Relaxed structures: Pnma PtGe(001) on I4/mcm Ir3Si(001)

4 cells of PtGe(001) on 3 of Ir3Si(001), with [010] along [110]; the film is strained by −0.4% and −3.7% in the plane and +3.0% along its normal. The learned potential PET-MAD placed the film on the substrate, for up to three pairs of terminations. DFT then relaxed up to 6 Å on each side of the interface, with the rest of the substrate held and the rest of the film rigid, and the same atoms of each slab alone.

The interface (32 Ge, 54 Ir, 32 Pt and 18 Si atoms), relaxed in r2SCAN+rVV10:
136
Lattice="5.2276 5.2276 0 -10.4552 5.2276 0 0 0 38.4" pbc="T T F"
Si 0.001 2.61 7.524
Si -7.838 5.226 7.524
Si -2.611 5.226 7.524
Si 2.617 5.226 7.524
Si -5.226 7.837 7.524
Si 0.001 7.837 7.524
Ir -2.611 2.613 7.56
Ir -5.229 5.224 7.56
Ir -0.002 5.224 7.56
Ir -7.839 7.84 7.56
Ir -2.611 7.84 7.56
Ir -5.229 10.451 7.56
Ir -0.981 1.631 9.537
Ir -4.246 3.593 9.539
Ir 0.982 3.593 9.539
Ir -6.861 4.245 9.539
Ir -1.633 4.245 9.539
Ir 3.595 4.245 9.539
Ir -8.823 6.206 9.535
Ir -3.595 6.206 9.535
Ir 1.633 6.206 9.535
Ir -6.208 6.859 9.537
Ir -0.981 6.859 9.537
Ir -4.246 8.821 9.539
Ir -2.613 2.611 11.511
Si -0.002 2.611 11.512
Ir -10.452 5.228 11.511
Si -7.843 5.227 11.511
Ir -5.225 5.228 11.511
Si -2.615 5.227 11.511
Ir 0.003 5.228 11.511
Si 2.612 5.227 11.511
Ir -7.841 7.838 11.511
Si -5.23 7.838 11.512
Ir -2.613 7.838 11.511
Si -0.002 7.838 11.512
Ir -1.64 0.959 13.486
Ir 0.971 1.65 13.517
Ir -6.195 3.578 13.513
Ir -0.974 3.582 13.478
Ir -3.582 4.26 13.503
Ir 1.659 4.26 13.498
Ir -6.872 6.187 13.503
Ir -1.65 6.194 13.502
Ir -4.258 6.872 13.512
Ir 0.967 6.873 13.487
Ir -6.183 8.797 13.478
Ir -3.573 9.492 13.507
Si -0.021 2.645 15.438
Ir -2.609 2.597 15.459
Si -7.798 5.198 15.488
Ir -5.229 5.226 15.515
Ir 0 5.219 15.462
Si 2.671 5.188 15.467
Si -2.656 5.274 15.476
Si -5.204 7.844 15.514
Ir -2.63 7.84 15.522
Si 0.014 7.821 15.488
Ir -7.778 7.858 15.476
Ir -5.24 10.404 15.473
Ir -0.867 1.593 17.39
Ir 1.01 3.491 17.4
Ir -1.675 4.266 17.388
Ir 1.688 6.148 17.373
Ir -8.784 6.178 17.395
Ir -4.284 3.559 17.47
Ir 3.592 4.246 17.493
Ir -6.903 4.284 17.507
Ir -3.556 6.157 17.533
Ir -6.202 6.906 17.5
Ir -0.966 6.891 17.474
Ir -4.297 8.83 17.551
Ge -2.445 2.45 19
Ge 0.038 5.056 19.011
Ge -5.328 5.313 19.182
Ge -2.762 7.915 19.217
Pt 0.101 2.35 19.936
Pt -5.777 8.268 19.945
Pt 2.384 4.671 19.954
Pt -8.623 5.435 20.008
Pt 0.756 7.067 20.205
Pt -1.854 4.351 20.363
Pt -6.446 3.773 20.816
Pt -3.836 6.362 20.831
Ge 4.689 5.377 20.865
Ge -7.994 7.648 20.943
Ge -3.933 3.823 21.539
Ge -1.271 6.439 21.515
Ge 1.665 6.03 22.283
Ge -5.196 7.712 22.344
Ge -1 3.471 22.449
Ge -7.863 5.021 22.371
Pt 1.439 3.593 22.983
Pt -1.189 1.036 23.119
Pt -5.164 5.059 23.189
Pt -2.543 7.655 23.168
Pt -0.465 5.635 23.839
Pt -7.083 6.947 23.824
Pt -3.163 3.007 23.851
Pt -4.495 9.561 23.882
Ge 0.89 1.592 24.469
Ge -5.665 2.923 24.476
Ge 3.469 4.185 24.459
Ge -3.019 5.528 24.468
Ge -1.926 1.798 25.573
Ge 0.688 4.412 25.573
Ge -5.847 5.719 25.573
Ge -3.233 8.333 25.573
Pt -1.804 4.306 26.3
Pt -8.338 5.612 26.3
Pt 0.81 6.919 26.3
Pt -5.724 8.226 26.3
Pt 0.151 2.333 26.885
Pt -6.383 3.64 26.885
Pt 2.765 4.947 26.885
Pt -3.769 6.254 26.885
Ge -3.91 3.79 27.642
Ge -1.297 6.404 27.642
Ge -7.831 7.711 27.642
Ge -5.217 10.325 27.642
Ge -1.016 3.498 28.767
Ge -7.551 4.804 28.767
Ge 1.597 6.111 28.767
Ge -4.937 7.418 28.767
Pt -1.169 1.031 29.53
Pt 1.445 3.645 29.53
Pt -5.09 4.952 29.53
Pt -2.476 7.566 29.53
Pt -3.16 3.025 29.895
Pt -0.546 5.639 29.895
Pt -7.08 6.946 29.895
Pt -4.467 9.559 29.895
Ge 0.935 1.546 30.798
Ge -5.599 2.853 30.798
Ge 3.549 4.16 30.798
Ge -2.985 5.467 30.798

The strained slab of Pnma PtGe(001) alone (32 Ge and 32 Pt atoms), relaxed in r2SCAN+rVV10:
64
Lattice="5.2276 5.2276 0 -10.4552 5.2276 0 0 0 25.6" pbc="T T F"
Ge -1.913 1.84 6.952
Ge 0.345 4.813 7.034
Ge -3.165 8.328 7.055
Ge -6.001 5.937 7.167
Pt -1.907 4.183 8.092
Pt 0.968 7.064 8.087
Pt -8.528 5.413 8.168
Pt -5.479 8.461 8.166
Pt 0.383 2.643 8.285
Pt 2.516 4.781 8.283
Pt -6.361 3.779 8.498
Pt -3.843 6.29 8.503
Ge -0.418 0.351 8.807
Ge -1.31 6.469 8.99
Ge -7.682 7.617 9.02
Ge -3.979 3.908 9.251
Ge -0.959 3.504 10.289
Ge 1.664 6.124 10.288
Ge -7.597 4.829 10.376
Ge -4.89 7.536 10.375
Pt 1.525 3.638 10.974
Pt -2.375 7.535 11.014
Pt -1.119 1.054 11.073
Pt -5.08 5.008 11.105
Pt -3.07 3.018 11.693
Pt -0.403 5.58 11.665
Pt -6.987 6.94 11.683
Pt -4.358 9.531 11.783
Ge 0.977 1.579 12.354
Ge -5.564 2.862 12.363
Ge 3.582 4.188 12.356
Ge -2.93 5.498 12.364
Ge -1.851 1.776 13.463
Ge 0.762 4.39 13.463
Ge -5.772 5.697 13.463
Ge -3.158 8.311 13.463
Pt -1.729 4.283 14.19
Pt -8.264 5.59 14.19
Pt 0.885 6.897 14.19
Pt -5.65 8.204 14.19
Pt 0.226 2.311 14.775
Pt -6.309 3.618 14.775
Pt 2.84 4.924 14.775
Pt -3.695 6.231 14.775
Ge -3.836 3.768 15.532
Ge -1.222 6.382 15.532
Ge -7.757 7.689 15.532
Ge -5.143 10.302 15.532
Ge -0.942 3.475 16.657
Ge -7.476 4.782 16.657
Ge 1.672 6.089 16.657
Ge -4.863 7.396 16.657
Pt -1.095 1.009 17.42
Pt 1.519 3.623 17.42
Pt -5.016 4.93 17.42
Pt -2.402 7.544 17.42
Pt -3.085 3.003 17.785
Pt -0.471 5.616 17.785
Pt -7.006 6.923 17.785
Pt -4.392 9.537 17.785
Ge 1.01 1.524 18.688
Ge -5.525 2.831 18.688
Ge 3.624 4.138 18.688
Ge -2.911 5.445 18.688

The interface (32 Ge, 54 Ir, 32 Pt and 18 Si atoms), relaxed in r2SCAN+rVV10:
136
Lattice="5.2276 5.2276 0 -10.4552 5.2276 0 0 0 38.4" pbc="T T F"
Ir -1.659 0.941 7.631
Ir 0.954 1.657 7.625
Ir -6.175 3.552 7.638
Ir -0.947 3.552 7.638
Ir -3.561 4.271 7.634
Ir 1.667 4.271 7.634
Ir -6.886 6.169 7.631
Ir -1.659 6.169 7.631
Ir -4.274 6.884 7.625
Ir 0.954 6.884 7.625
Ir -6.175 8.78 7.638
Ir -3.561 9.499 7.634
Ir -2.614 2.61 9.552
Si 0.019 2.603 9.563
Si -7.837 5.229 9.564
Ir -5.227 5.223 9.552
Si -2.609 5.229 9.564
Ir 0.001 5.223 9.552
Si 2.619 5.229 9.564
Ir -7.842 7.838 9.552
Si -5.208 7.83 9.563
Ir -2.614 7.838 9.552
Si 0.019 7.83 9.563
Ir -5.227 10.45 9.552
Ir -0.979 1.636 11.515
Ir -4.249 3.594 11.519
Ir 0.979 3.594 11.519
Ir -6.863 4.247 11.517
Ir -1.635 4.247 11.517
Ir 3.593 4.247 11.517
Ir -8.821 6.206 11.517
Ir -3.594 6.206 11.517
Ir 1.634 6.206 11.517
Ir -6.206 6.863 11.515
Ir -0.979 6.863 11.515
Ir -4.249 8.821 11.519
Si 2.633 5.256 13.427
Si 0.082 2.538 13.52
Si -5.257 2.641 13.462
Ir -2.607 2.65 13.47
Ir -10.353 5.212 13.533
Si -2.597 5.228 13.537
Ir -0.028 5.235 13.46
Ir -7.814 7.747 13.534
Si -5.236 7.851 13.496
Si -7.799 5.246 13.594
Ir -5.255 5.198 13.588
Ir -2.6 7.851 13.554
Ir -1.631 0.984 15.335
Ir 1.646 4.27 15.315
Ir 0.994 6.875 15.344
Ir -0.926 3.558 15.404
Ir -6.264 8.876 15.447
Ir -1.648 6.208 15.549
Ir -4.239 6.902 15.461
Ir 0.979 1.656 15.625
Ir -6.172 3.551 15.605
Ir -3.597 4.308 15.572
Ir -3.564 9.538 15.643
Ir -6.878 6.231 15.742
Ir -2.469 2.541 17.345
Ir 0.129 5.121 17.336
Si -5.133 8.161 17.304
Si 0.252 7.647 17.439
Si -2.467 5.149 17.539
Si -6.965 4.619 17.551
Si 0.015 2.604 17.667
Ir 2.363 3.168 17.673
Ir 4.761 5.375 17.672
Ir -2.817 7.829 17.763
Ir -5.055 5.852 17.898
Si 2.386 5.523 18.075
Ge -6.846 7.053 19.271
Ge -4.166 9.58 19.291
Ge -3.119 3.215 19.532
Ge -0.477 5.837 19.526
Pt -5.76 3.3 19.554
Pt 0.807 1.866 19.883
Pt -3.042 5.837 19.898
Pt 3.408 4.482 20.028
Pt -7.596 5.197 20.77
Pt -5.003 7.797 20.817
Pt -1.117 3.832 20.944
Pt 1.494 6.454 20.945
Ge -1.168 1.305 21.298
Ge 1.389 3.864 21.314
Ge -5.105 5.231 21.294
Ge -2.457 7.902 21.311
Ge -8.875 6.397 22.413
Ge -6.275 9.018 22.436
Ge -4.995 2.519 22.48
Ge -2.374 5.145 22.491
Pt -2.39 2.509 23.215
Pt 0.215 5.131 23.217
Pt -6.312 6.48 23.162
Pt -3.703 9.096 23.179
Pt -0.434 0.576 23.809
Pt 2.165 3.184 23.817
Pt -4.367 4.507 23.836
Pt -1.755 7.145 23.852
Ge -0.354 3.093 24.526
Ge -6.885 4.436 24.517
Ge 2.264 5.703 24.518
Ge -4.27 7.029 24.507
Ge -3.163 3.289 25.593
Ge -0.549 5.902 25.593
Ge -7.084 7.209 25.593
Ge -4.47 9.823 25.593
Pt 0.88 1.875 26.32
Pt -5.655 3.182 26.32
Pt 3.494 4.489 26.32
Pt -3.041 5.796 26.32
Pt -1.086 3.823 26.904
Pt -7.62 5.13 26.904
Pt 1.528 6.437 26.904
Pt -5.007 7.744 26.904
Ge -1.227 1.359 27.661
Ge 1.387 3.973 27.661
Ge -5.148 5.28 27.661
Ge -2.534 7.894 27.661
Ge -2.254 4.988 28.786
Ge -8.788 6.295 28.786
Ge 0.36 7.601 28.786
Ge -6.175 8.908 28.786
Pt -2.407 2.522 29.549
Pt 0.207 5.135 29.549
Pt -6.327 6.442 29.549
Pt -3.713 9.056 29.549
Pt -0.476 0.594 29.915
Pt 2.138 3.208 29.915
Pt -4.397 4.515 29.915
Pt -1.783 7.129 29.915
Ge -0.302 3.036 30.817
Ge -6.837 4.343 30.817
Ge 2.312 5.65 30.817
Ge -4.223 6.957 30.817
